Relaxed crystal structures

FePt8 (P-1), relaxed in r2SCAN:
{"group": "P-1", "cell": {"a": 4.796, "b": 4.8, "c": 6.208, "alpha": 105.21, "beta": 82.75, "gamma": 99.63}, "sites": [["Fe", "1a", 0, 0, 0], ["Pt", "2i", 0.4477, 0.7806, 0.1071], ["Pt", "2i", 0.8892, 0.5524, 0.2189], ["Pt", "2i", 0.3243, 0.3277, 0.329], ["Pt", "2i", 0.776, 0.1102, 0.4411]]}
